Relaxed structures from a DFT study of H on N's site at the perfect basal screw dislocation in GaN (P63mc)

They can include metastable forms and reference structures, such as a clean host or a free molecule. Learned potentials proposed many of the starting structures, and made any amorphous part.

The defect in the dipole's cell (Ga288HN287), relaxed in r2SCAN:
576
Lattice="16.6421 -15.5336 1.5917 16.5744 15.5336 -1.592 0 0 12.7345" pbc="T T T"
N 23.262 7.471 -0.655
Ga 23.259 5.518 -0.552
Ga 10.366 8.082 -0.636
N 12.207 7.45 -0.48
Ga 21.426 8.104 -0.499
N 21.432 10.056 -0.488
Ga 12.211 10.669 -0.504
N 21.423 4.888 -0.375
Ga 12.222 5.499 -0.417
N 17.739 7.46 -0.4
Ga 15.899 8.093 -0.399
N 15.899 10.044 -0.411
Ga 17.737 10.684 -0.399
N 15.909 4.865 -0.308
Ga 17.745 5.509 -0.312
N 17.731 12.635 -0.33
Ga 15.892 13.271 -0.315
N 12.208 2.263 -0.179
Ga 21.398 2.936 -0.192
N 17.736 2.277 -0.123
Ga 15.902 2.915 -0.138
N 15.936 -0.316 0.143
Ga 17.767 0.33 0.12
N 21.443 -0.321 0.221
Ga 12.244 0.318 0.186
N 3.853 2.277 0.202
Ga 29.668 2.918 0.159
N 17.773 -2.902 0.326
Ga 15.934 -2.266 0.303
Ga 23.245 0.366 0.309
N 12.248 -2.918 0.396
Ga 21.461 -2.267 0.421
N 10.432 -0.322 0.382
Ga 10.415 -2.267 0.539
Ga 23.308 -4.848 0.647
N 23.299 -2.893 0.62
N 25.97 2.22 0.563
Ga 7.61 2.903 0.559
N 7.613 4.852 0.606
N 10.403 -5.497 0.666
Ga 26.033 5.523 0.691
N 27.012 -5.499 0.919
Ga 6.699 -4.843 0.949
N 9.43 7.44 0.941
Ga 24.195 8.107 0.913
N 6.69 -2.887 0.97
Ga 27.021 -2.272 1.022
N 24.21 4.868 1.029
Ga 9.444 5.487 0.961
N 27.036 -0.335 1.143
Ga 24.202 2.904 1.147
N 20.498 7.47 1.109
Ga 13.137 8.085 1.118
N 13.139 10.034 1.094
Ga 20.503 10.687 1.12
N 28.855 -2.918 1.177
Ga 4.853 -2.266 1.175
N 9.394 2.249 1.245
N 13.151 4.859 1.199
Ga 20.498 5.521 1.214
N 14.977 7.453 1.193
Ga 18.66 8.099 1.186
N 18.662 10.05 1.186
Ga 14.977 10.675 1.182
Ga 6.645 0.352 1.317
N 18.663 4.875 1.29
Ga 14.986 5.502 1.27
N 14.977 12.625 1.262
Ga 18.657 13.272 1.27
N 4.836 -0.315 1.386
N 32.526 -0.311 1.426
Ga 28.837 0.325 1.379
N 20.46 2.278 1.431
Ga 13.141 2.911 1.403
Ga 1.141 0.332 1.466
N 14.975 2.271 1.47
Ga 18.644 2.924 1.457
N 14.949 -13.255 1.699
Ga 18.671 -12.61 1.742
N 18.684 -0.316 1.742
Ga 15.006 0.322 1.718
N 13.18 -0.321 1.793
Ga 20.507 0.341 1.762
N 28.81 2.266 1.777
Ga 4.792 2.927 1.833
N 18.694 -10.66 1.907
Ga 15.003 -10.032 1.92
N 15.012 -2.907 1.912
Ga 18.693 -2.265 1.912
N 13.169 -10.672 1.996
Ga 20.531 -10.021 1.994
N 15.005 -8.08 1.996
Ga 18.692 -7.438 2.007
N 18.697 -5.488 2
Ga 15.01 -4.856 1.998
N 20.53 -2.904 2.011
Ga 13.173 -2.271 1.96
N 24.282 -0.307 2.018
Ga 9.447 0.321 1.965
N 6.588 2.244 2.021
Ga 26.997 2.931 2.019
N 20.532 -8.072 2.091
Ga 13.166 -7.441 2.069
N 13.172 -5.493 2.084
Ga 20.537 -4.855 2.07
N 9.464 -2.901 2.174
Ga 24.246 -2.253 2.219
N 26.997 4.874 2.229
Ga 6.662 5.487 2.187
N 9.455 -8.062 2.266
Ga 24.235 -7.452 2.294
N 24.241 -5.498 2.258
Ga 9.472 -4.851 2.271
N 7.631 -5.474 2.524
Ga 26.079 -4.861 2.497
N 23.264 7.457 2.525
Ga 10.367 8.076 2.545
N 26.069 -2.911 2.571
Ga 7.64 -2.252 2.552
N 10.39 4.849 2.595
Ga 23.267 5.502 2.623
Ga 26.049 0.346 2.73
N 12.208 7.446 2.703
Ga 21.428 8.101 2.686
N 21.433 10.054 2.697
Ga 12.211 10.663 2.679
N 3.921 -2.895 2.767
Ga 29.781 -2.273 2.794
N 7.687 -0.308 2.759
N 23.19 2.247 2.836
Ga 10.381 2.906 2.835
N 21.427 4.881 2.805
Ga 12.223 5.496 2.767
N 17.739 7.461 2.786
Ga 15.899 8.091 2.785
N 15.902 10.041 2.773
Ga 17.74 10.682 2.786
N 29.787 -0.325 2.946
N 15.907 4.865 2.878
Ga 17.742 5.51 2.875
N 17.739 12.632 2.855
Ga 15.901 13.264 2.869
N 2.075 -0.311 3.031
Ga 3.9 0.342 3.025
Ga 31.61 0.322 3.042
N 12.209 2.264 3.006
Ga 21.398 2.93 2.981
N 17.725 2.276 3.072
Ga 15.895 2.916 3.051
N 17.741 -13.256 3.307
Ga 15.905 -12.616 3.305
N 15.93 -0.317 3.329
Ga 17.758 0.329 3.309
N 21.445 -0.321 3.399
Ga 12.245 0.318 3.371
N 3.856 2.277 3.383
Ga 29.761 2.917 3.358
N 15.933 -10.668 3.495
Ga 17.769 -10.025 3.505
N 17.77 -2.903 3.512
Ga 15.931 -2.266 3.489
Ga 23.254 0.349 3.474
N 21.461 -10.657 3.587
Ga 12.251 -10.022 3.615
N 17.769 -8.075 3.592
Ga 15.93 -7.44 3.586
N 15.934 -5.49 3.592
Ga 17.773 -4.853 3.584
N 12.249 -2.913 3.581
Ga 21.46 -2.271 3.602
N 10.432 -0.321 3.567
N 25.989 2.251 3.573
N 12.239 -8.073 3.671
Ga 21.463 -7.444 3.697
N 21.468 -5.492 3.677
Ga 12.246 -4.859 3.682
Ga 10.415 -2.265 3.724
Ga 7.609 2.903 3.743
Ga 10.399 -7.435 3.836
Ga 23.307 -4.854 3.827
N 23.297 -2.899 3.798
N 7.612 4.853 3.791
N 23.3 -8.094 3.864
N 10.406 -5.486 3.853
Ga 26.047 5.508 3.851
N 27.015 -5.508 4.099
Ga 6.698 -4.837 4.136
Ga 9.444 5.487 4.145
N 9.431 7.44 4.126
Ga 24.199 8.098 4.091
N 6.689 -2.883 4.156
Ga 27.021 -2.273 4.191
N 24.222 4.861 4.205
N 27.042 -0.329 4.305
Ga 24.225 2.908 4.286
N 20.5 7.466 4.293
Ga 13.137 8.081 4.301
N 13.142 10.029 4.276
Ga 20.504 10.685 4.305
N 28.854 -2.923 4.359
Ga 4.851 -2.265 4.361
N 9.393 2.25 4.429
N 13.151 4.859 4.385
Ga 20.502 5.517 4.396
N 14.978 7.452 4.378
Ga 18.661 8.098 4.371
N 18.663 10.048 4.372
Ga 14.98 10.671 4.366
N 14.983 12.619 4.445
Ga 28.852 0.313 4.549
Ga 6.643 0.352 4.502
N 18.667 4.873 4.473
Ga 14.986 5.501 4.456
Ga 18.657 13.27 4.458
N 4.834 -0.314 4.571
N 32.544 -0.32 4.613
N 20.472 2.276 4.612
Ga 13.142 2.912 4.59
Ga 18.65 2.923 4.641
Ga 1.153 0.33 4.651
N 14.976 2.272 4.661
N 15.011 -13.264 4.895
Ga 18.675 -12.61 4.921
N 18.688 -0.316 4.925
Ga 15.005 0.323 4.906
Ga 20.513 0.338 4.945
N 28.829 2.258 4.934
N 13.18 -0.321 4.98
Ga 4.789 2.926 5.019
N 18.694 -10.66 5.09
Ga 15.018 -10.026 5.104
N 15.012 -2.906 5.098
Ga 13.173 -2.27 5.147
Ga 18.693 -2.266 5.096
Ga 9.446 0.322 5.149
Ga 27.009 2.926 5.09
N 13.186 -10.671 5.176
Ga 20.532 -10.021 5.178
N 15.01 -8.077 5.18
Ga 18.693 -7.438 5.191
N 18.697 -5.488 5.185
Ga 15.012 -4.856 5.184
N 20.531 -2.904 5.195
N 24.287 -0.32 5.189
N 6.586 2.245 5.205
N 20.533 -8.073 5.275
Ga 13.171 -7.441 5.253
N 13.174 -5.493 5.269
Ga 20.538 -4.856 5.254
N 9.462 -8.076 5.443
N 24.239 -5.503 5.44
N 9.463 -2.901 5.359
Ga 24.246 -2.267 5.394
N 27.008 4.86 5.392
Ga 6.661 5.487 5.372
Ga 24.234 -7.456 5.477
Ga 9.472 -4.85 5.457
N 7.633 -5.482 5.705
Ga 26.078 -4.874 5.672
N 26.068 -2.927 5.737
Ga 7.64 -2.251 5.737
N 23.269 7.452 5.703
Ga 10.366 8.079 5.731
N 10.39 4.851 5.779
Ga 23.273 5.498 5.799
N 7.686 -0.307 5.944
Ga 26.058 0.319 5.877
N 12.207 7.45 5.888
Ga 21.432 8.097 5.869
N 21.435 10.05 5.881
Ga 12.219 10.654 5.863
N 3.921 -2.896 5.953
Ga 29.79 -2.284 5.972
N 23.203 2.24 6.002
Ga 10.38 2.908 6.019
N 21.434 4.878 5.985
Ga 12.222 5.498 5.951
N 17.74 7.458 5.97
Ga 15.9 8.09 5.971
N 15.9 10.04 5.961
Ga 17.738 10.682 5.971
N 17.733 12.633 6.041
N 29.807 -0.336 6.115
N 15.911 4.864 6.063
Ga 17.747 5.507 6.06
Ga 15.893 13.265 6.058
N 2.073 -0.313 6.224
Ga 3.898 0.342 6.213
Ga 31.624 0.318 6.22
N 12.207 2.264 6.19
Ga 15.907 2.914 6.239
Ga 21.411 2.928 6.16
N 17.745 2.277 6.263
N 17.765 -13.259 6.495
Ga 15.94 -12.615 6.497
N 15.937 -0.316 6.515
Ga 17.768 0.33 6.496
Ga 29.783 2.91 6.518
N 21.454 -0.323 6.581
Ga 12.243 0.319 6.556
Ga 23.262 0.342 6.642
N 25.993 2.243 6.616
N 3.856 2.277 6.573
N 15.939 -10.667 6.682
Ga 17.774 -10.023 6.691
N 17.774 -2.901 6.699
Ga 15.934 -2.266 6.674
N 21.46 -10.657 6.772
Ga 12.26 -10.027 6.793
N 17.772 -8.074 6.778
Ga 15.931 -7.44 6.772
N 15.936 -5.491 6.777
Ga 17.775 -4.852 6.77
N 12.247 -2.918 6.766
Ga 21.462 -2.272 6.784
N 10.432 -0.321 6.751
N 12.243 -8.08 6.852
Ga 21.463 -7.444 6.882
N 21.468 -5.491 6.863
Ga 12.245 -4.866 6.868
Ga 10.415 -2.265 6.908
Ga 7.608 2.904 6.927
Ga 10.4 -7.451 7.019
N 10.405 -5.498 7.036
Ga 23.307 -4.858 7.01
N 23.299 -2.903 6.977
N 7.612 4.853 6.975
Ga 26.05 5.473 7.032
N 23.301 -8.092 7.05
N 27.013 -5.501 7.286
Ga 6.701 -4.842 7.319
N 6.69 -2.887 7.339
Ga 27.036 -2.325 7.346
Ga 9.444 5.489 7.329
N 9.43 7.443 7.31
Ga 24.205 8.089 7.272
N 27.085 -0.391 7.414
Ga 24.234 2.911 7.448
N 24.221 4.857 7.381
N 28.87 -2.936 7.54
Ga 4.853 -2.266 7.545
N 20.502 7.462 7.475
Ga 13.136 8.083 7.489
N 13.137 10.032 7.468
Ga 20.504 10.685 7.487
N 9.392 2.25 7.613
N 13.151 4.86 7.568
Ga 14.987 5.502 7.639
Ga 20.51 5.512 7.58
N 14.976 7.452 7.562
Ga 18.663 8.096 7.553
N 18.664 10.048 7.555
Ga 14.975 10.674 7.552
N 14.969 12.624 7.633
Ga 18.656 13.27 7.641
Ga 28.882 0.283 7.713
Ga 6.644 0.352 7.686
N 18.675 4.87 7.657
N 4.836 -0.315 7.756
N 32.528 -0.318 7.81
Ga 1.141 0.329 7.842
N 14.976 2.271 7.841
N 20.524 2.28 7.814
Ga 13.142 2.912 7.772
Ga 18.682 2.92 7.833
N 15.026 -13.269 8.07
Ga 18.674 -12.612 8.117
N 18.706 -0.311 8.111
Ga 15.006 0.323 8.088
Ga 20.537 0.341 8.137
N 28.874 2.226 8.085
Ga 27.075 2.82 8.115
N 13.181 -0.322 8.162
Ga 4.791 2.927 8.205
N 18.694 -10.661 8.279
Ga 15.016 -10.03 8.291
N 15.011 -2.909 8.281
Ga 13.173 -2.271 8.33
Ga 18.7 -2.262 8.281
Ga 9.446 0.321 8.333
N 13.181 -10.681 8.36
Ga 20.532 -10.022 8.364
N 15.008 -8.081 8.365
Ga 13.165 -7.454 8.441
Ga 18.694 -7.437 8.377
N 18.701 -5.486 8.37
Ga 15.009 -4.859 8.368
Ga 20.542 -4.85 8.44
N 20.54 -2.896 8.384
N 24.29 -0.329 8.369
N 6.587 2.244 8.39
N 20.533 -8.073 8.46
N 13.172 -5.504 8.454
N 9.464 -2.903 8.541
N 9.469 -8.106 8.627
N 24.242 -5.493 8.627
Ga 9.473 -4.852 8.638
Ga 24.237 -2.28 8.577
N 26.974 4.736 8.584
Ga 6.662 5.489 8.556
Ga 24.235 -7.451 8.662
N 7.637 -5.489 8.886
Ga 26.081 -4.861 8.865
N 26.078 -2.9 8.927
Ga 7.641 -2.253 8.92
N 23.266 7.461 8.879
Ga 10.365 8.082 8.915
Ga 26.104 0.138 8.963
N 10.39 4.851 8.962
Ga 23.272 5.508 8.986
Ga 21.431 8.101 9.049
Ga 12.205 10.671 9.05
N 3.92 -2.897 9.135
N 7.687 -0.308 9.127
Ga 12.222 5.499 9.135
N 12.205 7.45 9.072
N 15.899 10.043 9.144
N 21.434 10.053 9.063
Ga 29.772 -2.278 9.167
H 26.268 1.807 9.192
N 23.365 2.284 9.246
Ga 10.38 2.907 9.202
N 15.911 4.865 9.245
N 21.441 4.875 9.168
Ga 17.748 5.508 9.24
N 17.739 7.459 9.151
Ga 15.9 8.092 9.154
Ga 17.738 10.683 9.154
N 17.73 12.634 9.223
Ga 15.891 13.269 9.24
N 29.761 -0.327 9.328
N 2.072 -0.313 9.408
Ga 3.897 0.341 9.396
Ga 31.588 0.323 9.417
N 12.207 2.263 9.372
N 17.74 2.276 9.434
Ga 15.906 2.915 9.416
Ga 21.496 2.927 9.361
N 17.746 -13.258 9.687
Ga 15.912 -12.621 9.699
N 15.938 -0.316 9.696
Ga 12.243 0.318 9.738
Ga 17.769 0.33 9.675
N 21.496 -0.298 9.768
N 3.853 2.277 9.756
Ga 29.688 2.909 9.754
N 15.932 -10.672 9.871
Ga 17.769 -10.026 9.877
N 12.247 -2.917 9.948
N 17.774 -2.9 9.88
Ga 15.934 -2.267 9.856
N 10.432 -0.322 9.934
Ga 23.325 0.375 9.867
N 21.461 -10.656 9.957
Ga 12.237 -10.064 9.984
N 12.229 -8.109 10.036
N 17.77 -8.075 9.961
Ga 15.93 -7.442 9.957
N 15.936 -5.492 9.96
N 21.472 -5.489 10.046
Ga 12.244 -4.864 10.049
Ga 17.774 -4.851 9.952
Ga 21.476 -2.254 9.972
Ga 21.464 -7.442 10.066
Ga 10.415 -2.266 10.092
Ga 7.609 2.904 10.11
N 23.302 -8.09 10.233
Ga 10.397 -7.45 10.2
N 10.405 -5.499 10.216
Ga 23.31 -4.851 10.201
N 23.308 -2.894 10.172
N 7.613 4.853 10.158
Ga 26.029 5.478 10.235
N 27.009 -5.498 10.472
Ga 6.702 -4.847 10.501
N 6.691 -2.89 10.521
Ga 9.444 5.489 10.512
N 9.43 7.442 10.494
Ga 24.2 8.084 10.456
Ga 27.007 -2.265 10.574
N 24.185 4.926 10.575
N 13.136 10.037 10.645
N 28.838 -2.91 10.731
Ga 4.854 -2.267 10.727
N 26.979 -0.291 10.671
N 14.975 7.454 10.744
N 20.502 7.465 10.656
Ga 13.135 8.087 10.67
Ga 18.663 8.097 10.735
N 18.663 10.049 10.737
Ga 14.972 10.68 10.734
Ga 20.503 10.686 10.67
N 9.393 2.249 10.796
Ga 24.333 2.956 10.806
N 13.151 4.859 10.75
N 18.671 4.874 10.839
Ga 14.986 5.503 10.821
Ga 20.509 5.514 10.759
N 14.965 12.631 10.813
Ga 18.656 13.272 10.822
N 4.836 -0.316 10.938
Ga 28.793 0.348 10.92
Ga 6.644 0.352 10.869
N 32.524 -0.314 10.987
Ga 1.137 0.331 11.022
N 14.976 2.271 11.02
N 20.501 2.282 10.966
Ga 13.142 2.912 10.954
Ga 18.67 2.923 10.999
N 14.962 -13.262 11.273
Ga 18.671 -12.611 11.3
N 13.181 -0.322 11.344
N 18.704 -0.311 11.288
Ga 15.006 0.323 11.269
Ga 20.534 0.345 11.309
N 28.638 2.291 11.298
Ga 4.791 2.927 11.387
N 18.694 -10.661 11.461
Ga 15.001 -10.034 11.474
Ga 20.531 -10.021 11.547
N 15.003 -8.083 11.546
Ga 15.008 -4.859 11.549
N 15.011 -2.909 11.463
Ga 13.173 -2.271 11.512
Ga 18.7 -2.262 11.462
Ga 9.446 0.321 11.516
N 13.164 -10.68 11.555
N 20.533 -8.072 11.643
Ga 13.161 -7.454 11.619
Ga 18.693 -7.437 11.559
N 13.17 -5.503 11.632
N 18.7 -5.487 11.551
Ga 20.541 -4.851 11.62
N 20.539 -2.898 11.559
N 24.28 -0.297 11.589
N 6.587 2.244 11.573
Ga 26.712 2.972 11.595
N 9.464 -2.904 11.724
Ga 6.662 5.488 11.739
N 9.467 -8.095 11.799
Ga 24.235 -7.45 11.847
N 24.242 -5.495 11.812
Ga 9.471 -4.855 11.822
Ga 24.244 -2.247 11.777
N 26.979 4.911 11.811
N 7.635 -5.49 12.072
Ga 26.078 -4.856 12.05
N 26.068 -2.902 12.125
Ga 7.641 -2.253 12.102
N 10.391 4.85 12.145
N 3.919 -2.895 12.318
Ga 29.769 -2.258 12.345
N 7.687 -0.309 12.31
Ga 26.031 0.352 12.329
N 23.174 2.254 12.423
Ga 10.381 2.907 12.385
N 29.755 -0.304 12.488
N 2.072 -0.311 12.586
Ga 3.898 0.341 12.577
Ga 31.585 0.33 12.59
N 17.738 -13.256 12.865
Ga 15.902 -12.616 12.872
N 15.93 -10.668 13.049
N 21.461 -10.657 13.139
Ga 17.766 -10.024 13.057
N 17.768 -8.075 13.143
Ga 15.927 -7.443 13.138
N 15.934 -5.492 13.142
Ga 17.773 -4.853 13.134
Ga 12.231 -10.029 13.175
N 12.238 -8.076 13.221
Ga 21.464 -7.442 13.249
N 21.469 -5.489 13.228
Ga 12.243 -4.866 13.231
N 23.301 -8.092 13.416
Ga 10.394 -7.452 13.382
